Relaxed surfaces of Ag13Au3 (Amm2)

Miller indices refer to the conventional cell with roughly a = 8.1 Å, b = 8.4 Å, c = 8.4 Å. A slab's termination, or an adsorbate's site, needn't be the most stable one. Unless it was free, the lattice is the bulk crystal's, which may come from another functional.

A (111) slab (26 Ag and 6 Au atoms), relaxed in RPBE with the first 16 atoms held:
32
Lattice="5.9424 0 0 0.0079 10.3168 0 0 0 21.6917" pbc="T T F"
Ag 5.93 0.042 5.931
Ag 1.48 2.605 5.929
Ag 2.969 5.168 5.949
Ag 2.965 0.037 5.96
Au 4.45 2.597 5.981
Ag 5.939 5.176 5.951
Ag 1.478 7.77 5.96
Ag 4.461 7.766 5.979
Ag 1.479 0.889 8.383
Ag 4.449 0.89 8.382
Ag 2.966 3.471 8.382
Ag 5.934 3.472 8.381
Au 4.453 6.048 8.383
Ag 1.481 6.051 8.384
Au 2.963 8.632 8.378
Ag 5.936 8.63 8.381
Ag 2.954 1.765 10.784
Ag 5.941 1.763 10.787
Ag 1.469 4.337 10.784
Ag 4.457 4.35 10.768
Ag 2.96 6.927 10.777
Ag 5.936 6.918 10.797
Ag 1.483 9.493 10.806
Au 4.458 9.5 10.784
Ag 2.96 0.063 13.21
Ag 5.928 0.061 13.203
Au 4.442 2.642 13.185
Au 2.961 5.204 13.171
Ag 5.926 5.196 13.243
Ag 1.485 7.763 13.233
Ag 4.444 7.773 13.201
Ag 1.479 2.639 13.255

A (111) slab with H added as an adsorbate (26 Ag, 6 Au and 1 H atoms), relaxed in RPBE with the first 16 atoms held:
33
Lattice="5.9424 0 0 0.0079 10.3168 0 0 0 21.6917" pbc="T T F"
Ag 1.478 2.634 5.917
Ag 5.928 5.196 5.927
Ag 1.482 7.764 5.944
Ag 2.956 0.056 5.959
Ag 5.928 0.055 5.969
Au 4.443 2.635 5.977
Au 2.961 5.203 5.987
Ag 4.445 7.77 5.966
Ag 2.964 1.757 8.378
Ag 5.931 1.759 8.379
Ag 1.479 4.339 8.378
Ag 4.449 4.34 8.379
Ag 2.963 6.919 8.383
Ag 5.931 6.92 8.384
Ag 1.481 9.495 8.381
Au 4.453 9.497 8.379
Ag 1.469 0.886 10.784
Ag 4.453 0.875 10.768
Ag 2.957 3.504 10.813
Ag 5.938 3.462 10.773
Au 4.452 6.044 10.773
Ag 1.486 6.059 10.8
Au 2.956 8.638 10.768
Ag 5.939 8.593 10.873
Ag 5.923 0.031 13.239
Ag 2.962 0.056 13.183
Ag 1.474 2.597 13.237
Au 4.444 2.586 13.182
Ag 5.931 5.135 13.17
Ag 2.972 5.151 13.325
Ag 1.482 7.774 13.304
Ag 4.453 7.757 13.266
H 2.966 6.883 14.174

A (111) slab with H added as an adsorbate (26 Ag, 6 Au and 1 H atoms), relaxed in RPBE with the first 16 atoms held:
33
Lattice="5.9424 0 0 0.0079 10.3168 0 0 0 21.6917" pbc="T T F"
Ag 5.93 0.042 5.931
Ag 1.48 2.605 5.929
Ag 2.969 5.168 5.949
Ag 2.965 0.037 5.96
Au 4.45 2.597 5.981
Ag 5.939 5.176 5.951
Ag 1.478 7.77 5.96
Ag 4.461 7.766 5.979
Ag 1.479 0.889 8.383
Ag 4.449 0.89 8.382
Ag 2.966 3.471 8.382
Ag 5.934 3.472 8.381
Au 4.453 6.048 8.383
Ag 1.481 6.051 8.384
Au 2.963 8.632 8.378
Ag 5.936 8.63 8.381
Ag 2.958 1.777 10.822
Ag 5.933 1.764 10.757
Ag 1.463 4.325 10.796
Ag 4.458 4.334 10.783
Ag 2.96 6.933 10.765
Ag 5.939 6.916 10.788
Ag 1.48 9.504 10.805
Au 4.47 9.518 10.792
Ag 2.953 0.039 13.2
Ag 5.932 0.046 13.226
Au 2.958 5.197 13.153
Ag 5.929 5.232 13.232
Ag 1.49 7.761 13.221
Ag 4.439 7.771 13.187
Ag 1.489 2.647 13.304
Au 4.404 2.692 13.297
H 5.735 1.876 14.126

A (111) slab with H added as an adsorbate (26 Ag, 6 Au and 1 H atoms), relaxed in RPBE with the first 16 atoms held:
33
Lattice="5.9424 0 0 0.0079 10.3168 0 0 0 21.6917" pbc="T T F"
Ag 1.478 2.634 5.917
Ag 5.928 5.196 5.927
Ag 1.482 7.764 5.944
Ag 2.956 0.056 5.959
Ag 5.928 0.055 5.969
Au 4.443 2.635 5.977
Au 2.961 5.203 5.987
Ag 4.445 7.77 5.966
Ag 2.964 1.757 8.378
Ag 5.931 1.759 8.379
Ag 1.479 4.339 8.378
Ag 4.449 4.34 8.379
Ag 2.963 6.919 8.383
Ag 5.931 6.92 8.384
Ag 1.481 9.495 8.381
Au 4.453 9.497 8.379
Ag 1.477 0.895 10.784
Ag 4.451 0.878 10.764
Ag 0.003 3.483 10.789
Ag 2.957 3.483 10.79
Au 4.453 6.033 10.82
Ag 1.481 6.05 10.754
Au 2.942 8.617 10.793
Ag 5.947 8.622 10.804
Ag 2.973 0.041 13.196
Ag 5.929 0.044 13.232
Ag 1.485 2.571 13.233
Au 4.458 2.614 13.167
Ag 4.461 7.802 13.179
Ag 2.98 5.155 13.288
Ag 5.938 5.158 13.283
Ag 1.486 7.769 13.264
H 1.492 6.032 14.137

A (111) slab with O added as an adsorbate (52 Ag, 12 Au and 1 O atoms), relaxed in r2SCAN with the first 32 atoms held:
65
Lattice="-11.6047 0 0 -5.7988 -10.0725 0 0 0 21.5179" pbc="T T F"
Ag -10.142 -7.506 5.928
Ag -4.339 -7.506 5.928
Ag -11.599 -4.998 5.938
Ag -5.797 -4.998 5.938
Ag -14.5 -10.021 5.962
Ag -11.59 -10.022 5.97
Ag -8.698 -10.021 5.962
Ag -5.787 -10.022 5.97
Au -13.045 -7.506 5.975
Au -7.243 -7.506 5.975
Au -8.698 -4.991 5.985
Au -2.896 -4.991 5.985
Ag -10.143 -2.488 5.954
Ag -7.247 -2.486 5.97
Ag -4.341 -2.488 5.954
Ag -1.445 -2.486 5.97
Ag -14.496 -8.357 8.323
Ag -11.593 -8.355 8.325
Ag -8.694 -8.357 8.323
Ag -5.79 -8.355 8.325
Ag -13.044 -5.839 8.325
Ag -10.145 -5.84 8.324
Ag -7.242 -5.839 8.325
Ag -4.343 -5.84 8.324
Ag -11.598 -3.32 8.324
Ag -8.7 -3.32 8.324
Ag -5.795 -3.32 8.324
Ag -2.898 -3.32 8.324
Ag -10.148 -0.802 8.321
Au -7.243 -0.801 8.318
Ag -4.345 -0.802 8.321
Au -1.441 -0.801 8.318
Ag -15.951 -9.194 10.648
Ag -13.038 -9.205 10.645
Ag -7.23 -9.206 10.63
Ag -14.504 -6.684 10.65
Ag -8.7 -6.684 10.648
Ag -10.14 -9.194 10.663
Ag -11.583 -6.681 10.651
Ag -5.779 -6.662 10.677
Au -13.045 -4.174 10.651
Ag -10.143 -4.161 10.672
Au -7.226 -4.175 10.666
Ag -4.357 -4.164 10.7
Au -2.922 -1.65 10.685
Ag -11.588 -1.635 10.652
Au -8.691 -1.649 10.686
Ag -5.792 -1.648 10.685
Ag -14.507 -10.003 13
Ag -11.591 -9.99 13.012
Ag -8.665 -10.006 13.001
Ag -5.79 -10.032 13.037
Au -7.241 -7.558 12.968
Ag -15.936 -7.543 13.025
Au -13.04 -7.53 12.988
Ag -10.138 -7.517 13.039
Ag -14.468 -5.037 12.997
Ag -11.587 -5.015 13.025
Ag -8.711 -5.035 12.994
Ag -13.011 -2.48 12.987
Ag -10.18 -2.474 13.011
Ag -7.336 -2.42 13.02
Ag -5.795 -5.135 13.122
Ag -4.243 -2.412 13.052
O -5.797 -3.288 14.19

A (111) slab with O added as an adsorbate (52 Ag, 12 Au and 1 O atoms), relaxed in r2SCAN with the first 32 atoms held:
65
Lattice="-11.6047 0 0 -5.7988 -10.0725 0 0 0 21.5179" pbc="T T F"
Ag -11.599 -10.037 5.941
Ag -5.797 -10.037 5.941
Ag -10.147 -7.53 5.937
Ag -4.345 -7.53 5.937
Ag -14.498 -10.039 5.963
Ag -8.695 -10.039 5.963
Au -13.047 -7.537 5.977
Au -7.244 -7.537 5.977
Ag -11.594 -5.019 5.951
Ag -8.699 -5.026 5.951
Ag -5.792 -5.019 5.951
Ag -2.897 -5.026 5.951
Ag -10.156 -2.492 5.961
Ag -7.24 -2.492 5.975
Ag -4.353 -2.492 5.961
Ag -1.438 -2.492 5.975
Ag -15.948 -9.202 8.324
Ag -13.044 -9.202 8.324
Ag -10.145 -9.202 8.324
Ag -7.242 -9.202 8.324
Ag -14.5 -6.687 8.325
Ag -11.595 -6.686 8.324
Ag -8.698 -6.687 8.325
Ag -5.793 -6.686 8.324
Au -13.045 -4.173 8.323
Ag -10.148 -4.17 8.324
Au -7.243 -4.173 8.323
Ag -4.345 -4.17 8.324
Ag -11.599 -1.647 8.319
Au -8.706 -1.644 8.316
Ag -5.797 -1.647 8.319
Au -2.903 -1.644 8.316
Ag -13.026 -5.829 10.617
Ag -10.151 -5.842 10.638
Ag -7.228 -5.833 10.638
Ag -14.497 -8.355 10.652
Ag -11.578 -8.373 10.682
Ag -8.7 -8.355 10.655
Ag -5.778 -8.356 10.658
Ag -4.344 -5.845 10.657
Ag -11.585 -3.326 10.653
Ag -8.676 -3.297 10.679
Ag -5.787 -3.31 10.703
Ag -2.917 -3.3 10.678
Ag -10.14 -0.807 10.675
Au -7.217 -0.803 10.685
Ag -4.356 -0.812 10.717
Au -1.435 -0.799 10.658
Ag -14.504 -10.011 12.994
Ag -8.663 -10.01 12.998
Ag -5.777 -10.022 13.012
Au -13.043 -7.46 12.968
Ag -10.121 -7.472 13.032
Au -7.233 -7.505 12.991
Ag -4.328 -7.513 13.049
Au -14.463 -5.013 12.964
Ag -11.584 -4.994 13.035
Au -8.699 -5.011 12.963
Ag -5.784 -5.04 13.019
Ag -13.014 -2.492 12.998
Ag -10.156 -2.497 13.021
Ag -11.595 -9.871 13.101
Ag -7.323 -2.56 13.1
Ag -4.232 -2.579 13.132
O -5.776 -1.607 14.206

A (111) slab with O added as an adsorbate (52 Ag, 12 Au and 1 O atoms), relaxed in r2SCAN with the first 32 atoms held:
65
Lattice="-11.6047 0 0 -5.7988 -10.0725 0 0 0 21.5179" pbc="T T F"
Ag -10.142 -7.506 5.928
Ag -4.339 -7.506 5.928
Ag -11.599 -4.998 5.938
Ag -5.797 -4.998 5.938
Ag -14.5 -10.021 5.962
Ag -11.59 -10.022 5.97
Ag -8.698 -10.021 5.962
Ag -5.787 -10.022 5.97
Au -13.045 -7.506 5.975
Au -7.243 -7.506 5.975
Au -8.698 -4.991 5.985
Au -2.896 -4.991 5.985
Ag -10.143 -2.488 5.954
Ag -7.247 -2.486 5.97
Ag -4.341 -2.488 5.954
Ag -1.445 -2.486 5.97
Ag -14.496 -8.357 8.323
Ag -11.593 -8.355 8.325
Ag -8.694 -8.357 8.323
Ag -5.79 -8.355 8.325
Ag -13.044 -5.839 8.325
Ag -10.145 -5.84 8.324
Ag -7.242 -5.839 8.325
Ag -4.343 -5.84 8.324
Ag -11.598 -3.32 8.324
Ag -8.7 -3.32 8.324
Ag -5.795 -3.32 8.324
Ag -2.898 -3.32 8.324
Ag -10.148 -0.802 8.321
Au -7.243 -0.801 8.318
Ag -4.345 -0.802 8.321
Au -1.441 -0.801 8.318
Ag -13.046 -9.211 10.636
Ag -7.236 -9.211 10.635
Ag -8.707 -6.684 10.649
Ag -15.952 -9.194 10.659
Ag -10.147 -9.191 10.666
Ag -14.51 -6.675 10.669
Ag -11.588 -6.682 10.65
Ag -5.782 -6.67 10.669
Au -13.068 -4.184 10.676
Ag -10.149 -4.161 10.661
Au -7.223 -4.182 10.677
Ag -4.348 -4.167 10.717
Au -2.926 -1.653 10.678
Ag -11.602 -1.647 10.665
Au -8.713 -1.647 10.654
Ag -5.787 -1.647 10.69
Ag -14.495 -10.039 13.009
Ag -11.608 -10.01 13.029
Ag -8.689 -10.01 13
Ag -5.803 -10.038 13.039
Ag -15.952 -7.569 13.029
Au -13.033 -7.553 12.966
Au -7.265 -7.553 12.964
Ag -10.15 -7.525 13.037
Ag -11.578 -5.025 13.01
Ag -8.725 -5.032 13.01
Ag -13.021 -2.473 12.994
Ag -10.158 -2.486 13.017
Ag -7.275 -2.473 12.994
Ag -14.414 -5.095 13.121
Ag -5.897 -5.094 13.133
Ag -4.346 -2.361 13.1
O -4.35 -4.15 14.246

A (111) slab with O2H added as an adsorbate (52 Ag, 12 Au, 1 H and 2 O atoms), relaxed in r2SCAN with the first 32 atoms held:
67
Lattice="-11.6047 0 0 -5.7988 -10.0725 0 0 0 21.5179" pbc="T T F"
Ag -10.142 -7.506 5.928
Ag -4.339 -7.506 5.928
Ag -11.599 -4.998 5.938
Ag -5.797 -4.998 5.938
Ag -14.5 -10.021 5.962
Ag -11.59 -10.022 5.97
Ag -8.698 -10.021 5.962
Ag -5.787 -10.022 5.97
Au -13.045 -7.506 5.975
Au -7.243 -7.506 5.975
Au -8.698 -4.991 5.985
Au -2.896 -4.991 5.985
Ag -10.143 -2.488 5.954
Ag -7.247 -2.486 5.97
Ag -4.341 -2.488 5.954
Ag -1.445 -2.486 5.97
Ag -14.496 -8.357 8.323
Ag -11.593 -8.355 8.325
Ag -8.694 -8.357 8.323
Ag -5.79 -8.355 8.325
Ag -13.044 -5.839 8.325
Ag -10.145 -5.84 8.324
Ag -7.242 -5.839 8.325
Ag -4.343 -5.84 8.324
Ag -11.598 -3.32 8.324
Ag -8.7 -3.32 8.324
Ag -5.795 -3.32 8.324
Ag -2.898 -3.32 8.324
Ag -10.148 -0.802 8.321
Au -7.243 -0.801 8.318
Ag -4.345 -0.802 8.321
Au -1.441 -0.801 8.318
Ag -7.241 -9.205 10.637
Ag -14.514 -6.686 10.644
Ag -11.585 -6.682 10.645
Ag -8.703 -6.689 10.64
Ag -5.789 -6.687 10.641
Ag -15.938 -9.205 10.682
Ag -13.044 -9.22 10.674
Ag -10.159 -9.202 10.672
Au -13.051 -4.185 10.651
Ag -10.146 -4.169 10.668
Au -7.245 -4.16 10.672
Ag -4.351 -4.169 10.666
Ag -11.599 -1.642 10.665
Au -8.711 -1.641 10.686
Ag -5.808 -1.638 10.704
Au -2.914 -1.643 10.654
Ag -14.559 -9.998 13.042
Ag -11.537 -9.989 13.05
Ag -8.677 -10.042 13.004
Ag -5.824 -10.04 13.033
Au -13.051 -7.51 12.967
Ag -10.142 -7.515 13.029
Au -7.248 -7.547 12.974
Ag -4.354 -7.52 13.028
Ag -8.717 -5.063 13.011
Ag -11.607 -5.024 13.024
Ag -5.785 -5.049 13.014
Ag -2.901 -5.029 13.021
Ag -7.252 -2.603 13.031
Ag -10.207 -2.518 12.998
Ag -4.332 -2.509 13.001
Ag -1.454 -2.497 12.997
O -7.836 -1.208 14.704
O -6.582 -0.612 15.214
H -12.732 -9.985 15.783

A (111) slab with O2H added as an adsorbate (52 Ag, 12 Au, 1 H and 2 O atoms), relaxed in r2SCAN with the first 32 atoms held:
67
Lattice="-11.6047 0 0 -5.7988 -10.0725 0 0 0 21.5179" pbc="T T F"
Ag -10.142 -7.506 5.928
Ag -4.339 -7.506 5.928
Ag -11.599 -4.998 5.938
Ag -5.797 -4.998 5.938
Ag -14.5 -10.021 5.962
Ag -11.59 -10.022 5.97
Ag -8.698 -10.021 5.962
Ag -5.787 -10.022 5.97
Au -13.045 -7.506 5.975
Au -7.243 -7.506 5.975
Au -8.698 -4.991 5.985
Au -2.896 -4.991 5.985
Ag -10.143 -2.488 5.954
Ag -7.247 -2.486 5.97
Ag -4.341 -2.488 5.954
Ag -1.445 -2.486 5.97
Ag -14.496 -8.357 8.323
Ag -11.593 -8.355 8.325
Ag -8.694 -8.357 8.323
Ag -5.79 -8.355 8.325
Ag -13.044 -5.839 8.325
Ag -10.145 -5.84 8.324
Ag -7.242 -5.839 8.325
Ag -4.343 -5.84 8.324
Ag -11.598 -3.32 8.324
Ag -8.7 -3.32 8.324
Ag -5.795 -3.32 8.324
Ag -2.898 -3.32 8.324
Ag -10.148 -0.802 8.321
Au -7.243 -0.801 8.318
Ag -4.345 -0.802 8.321
Au -1.441 -0.801 8.318
Ag -13.046 -9.21 10.637
Ag -14.51 -6.688 10.64
Ag -11.59 -6.687 10.643
Ag -8.709 -6.686 10.648
Ag -5.783 -6.683 10.643
Au -7.251 -4.182 10.649
Au -8.717 -1.641 10.65
Ag -15.95 -9.197 10.656
Ag -10.144 -9.205 10.675
Ag -7.247 -9.216 10.66
Au -13.056 -4.17 10.665
Ag -10.152 -4.165 10.669
Ag -4.344 -4.152 10.687
Ag -11.616 -1.651 10.695
Ag -5.778 -1.653 10.691
Au -2.909 -1.643 10.705
Ag -14.5 -10.037 13.01
Ag -11.634 -10.023 13.021
Ag -8.708 -9.963 13.025
Ag -5.78 -10.02 13.023
Au -13.052 -7.547 12.975
Ag -10.158 -7.509 13.028
Au -7.236 -7.514 12.974
Ag -4.347 -7.533 13.032
Ag -14.507 -5.077 12.996
Ag -11.585 -5.04 13.011
Ag -8.7 -5.025 13.019
Ag -5.806 -5.029 13.011
Ag -12.975 -2.526 13.036
Ag -10.133 -2.489 13.014
Ag -7.262 -2.491 12.99
Ag -4.423 -2.5 13.069
O -2.86 -2.357 14.741
O -2.733 -0.96 15.208
H -3.457 -0.917 15.848

A (111) slab with O2H added as an adsorbate (52 Ag, 12 Au, 1 H and 2 O atoms), relaxed in r2SCAN with the first 32 atoms held:
67
Lattice="-11.6047 0 0 -5.7988 -10.0725 0 0 0 21.5179" pbc="T T F"
Ag -11.599 -10.037 5.941
Ag -5.797 -10.037 5.941
Ag -10.147 -7.53 5.937
Ag -4.345 -7.53 5.937
Ag -14.498 -10.039 5.963
Ag -8.695 -10.039 5.963
Au -13.047 -7.537 5.977
Au -7.244 -7.537 5.977
Ag -11.594 -5.019 5.951
Ag -8.699 -5.026 5.951
Ag -5.792 -5.019 5.951
Ag -2.897 -5.026 5.951
Ag -10.156 -2.492 5.961
Ag -7.24 -2.492 5.975
Ag -4.353 -2.492 5.961
Ag -1.438 -2.492 5.975
Ag -15.948 -9.202 8.324
Ag -13.044 -9.202 8.324
Ag -10.145 -9.202 8.324
Ag -7.242 -9.202 8.324
Ag -14.5 -6.687 8.325
Ag -11.595 -6.686 8.324
Ag -8.698 -6.687 8.325
Ag -5.793 -6.686 8.324
Au -13.045 -4.173 8.323
Ag -10.148 -4.17 8.324
Au -7.243 -4.173 8.323
Ag -4.345 -4.17 8.324
Ag -11.599 -1.647 8.319
Au -8.706 -1.644 8.316
Ag -5.797 -1.647 8.319
Au -2.903 -1.644 8.316
Ag -8.706 -8.359 10.649
Ag -13.038 -5.832 10.633
Ag -7.235 -5.833 10.634
Ag -8.702 -3.316 10.649
Ag -2.906 -3.311 10.641
Ag -14.515 -8.361 10.684
Ag -11.581 -8.362 10.653
Ag -5.773 -8.361 10.686
Ag -4.35 -5.859 10.666
Ag -10.153 -5.85 10.658
Ag -11.597 -3.324 10.665
Ag -5.787 -3.322 10.659
Ag -10.145 -0.806 10.7
Au -7.261 -0.786 10.685
Ag -4.349 -0.813 10.667
Au -1.416 -0.787 10.677
Ag -11.57 -10.023 13.006
Ag -8.716 -10.022 13.011
Au -13.016 -7.488 12.962
Au -7.269 -7.491 12.968
Ag -11.597 -5.01 13.044
Au -8.693 -5.005 12.987
Ag -5.805 -4.987 13.029
Au -2.878 -4.974 12.973
Ag -10.144 -2.555 13.006
Ag -7.234 -2.515 13.003
Ag -4.339 -2.492 13.028
Ag -1.46 -2.51 13.004
Ag -0.067 0.001 13.034
Ag -14.423 -10.069 13.051
Ag -10.141 -7.51 13.052
Ag -4.344 -7.429 13.059
O -15.949 -9.908 14.716
O -15.867 -8.526 15.231
H -5.064 -8.487 15.77
